Relaxed surfaces of KV4S8 (P-6m2)

Miller indices refer to the conventional cell with roughly a = 6.4 Å, c = 8.2 Å. A slab's termination, or an adsorbate's site, needn't be the most stable one. Unless it was free, the lattice is the bulk crystal's, which may come from another functional.

A (0001) slab (4 K, 32 S and 16 V atoms), relaxed in r2SCAN:
52
Lattice="6.4149 0 0 0 11.1514 0 0 0 32.044" pbc="T T F"
K 3.207 9.261 8.096
S 0 1.872 10.445
S 3.207 1.871 10.424
S 1.591 4.658 10.425
S 4.824 4.658 10.425
S 0 7.444 10.418
S 1.599 10.254 10.439
S 4.816 10.254 10.439
S 3.207 7.412 10.457
V 0 0.001 11.91
V 3.207 0.019 11.903
V 1.618 2.808 11.891
V 4.797 2.808 11.891
V 3.207 5.533 11.899
V 0 5.574 11.888
V 1.584 8.378 11.899
V 4.831 8.378 11.899
S 3.207 7.428 13.342
S 0 1.871 13.353
S 3.207 1.876 13.365
S 1.591 4.659 13.368
S 4.824 4.659 13.368
S 0 7.439 13.361
S 1.613 10.244 13.366
S 4.802 10.244 13.366
K 0 3.671 16.027
K 3.207 9.247 16.018
S 0 1.839 18.702
S 3.207 1.849 18.684
S 1.594 4.655 18.679
S 4.821 4.655 18.679
S 0 7.438 18.679
S 3.207 7.434 18.691
S 1.616 10.222 18.677
S 4.799 10.222 18.677
V 1.623 2.789 20.146
V 4.791 2.789 20.146
V 0 5.582 20.142
V 3.207 5.564 20.134
V 0 11.096 20.146
V 1.59 8.37 20.154
V 4.825 8.37 20.154
V 3.207 11.136 20.157
S 0 1.823 21.588
S 3.207 1.855 21.626
S 1.609 4.665 21.606
S 4.806 4.665 21.606
S 0 7.433 21.62
S 3.207 7.434 21.6
S 1.616 10.22 21.62
S 4.799 10.22 21.62
K 0 3.672 23.949

A (0001) slab (4 K, 32 S and 16 V atoms), relaxed in r2SCAN with the first 18 atoms held:
52
Lattice="6.4149 0 0 0 11.1514 0 0 0 29.3937" pbc="T T F"
K 0 3.672 13.372
K 3.207 9.247 13.372
S 0 1.854 16.044
S 3.207 1.863 16.022
S 1.595 4.659 16.025
S 4.819 4.659 16.025
S 0 7.439 16.022
S 3.207 7.429 16.044
S 1.612 10.235 16.025
S 4.803 10.235 16.025
V 3.207 0.002 17.493
V 1.621 2.798 17.493
V 4.794 2.798 17.493
V 3.207 5.549 17.493
V 0 5.578 17.493
V 1.586 8.374 17.493
V 4.828 8.374 17.493
V 0 11.125 17.493
S 0 1.83 7.804
S 3.207 1.83 7.8
S 1.604 4.633 7.802
S 4.811 4.633 7.802
S 0 7.406 7.8
S 3.207 7.405 7.804
S 1.604 10.208 7.802
S 4.811 10.208 7.802
V 1.607 2.762 9.262
V 4.808 2.762 9.262
V 0 5.545 9.257
V 3.207 5.541 9.257
V 1.6 8.338 9.262
V 4.815 8.338 9.262
V 0 11.117 9.257
V 3.207 11.121 9.257
S 0 1.824 10.73
S 3.207 1.828 10.737
S 1.607 4.633 10.731
S 4.808 4.633 10.731
S 0 7.404 10.737
S 3.207 7.4 10.73
S 1.601 10.209 10.731
S 4.814 10.209 10.731
S 0 1.833 18.935
S 3.207 7.408 18.935
S 3.207 1.864 18.976
S 1.621 4.66 18.963
S 4.794 4.66 18.963
S 0 7.44 18.976
S 1.586 10.235 18.963
S 4.829 10.235 18.963
K 0 3.682 21.188
K 3.207 9.258 21.188
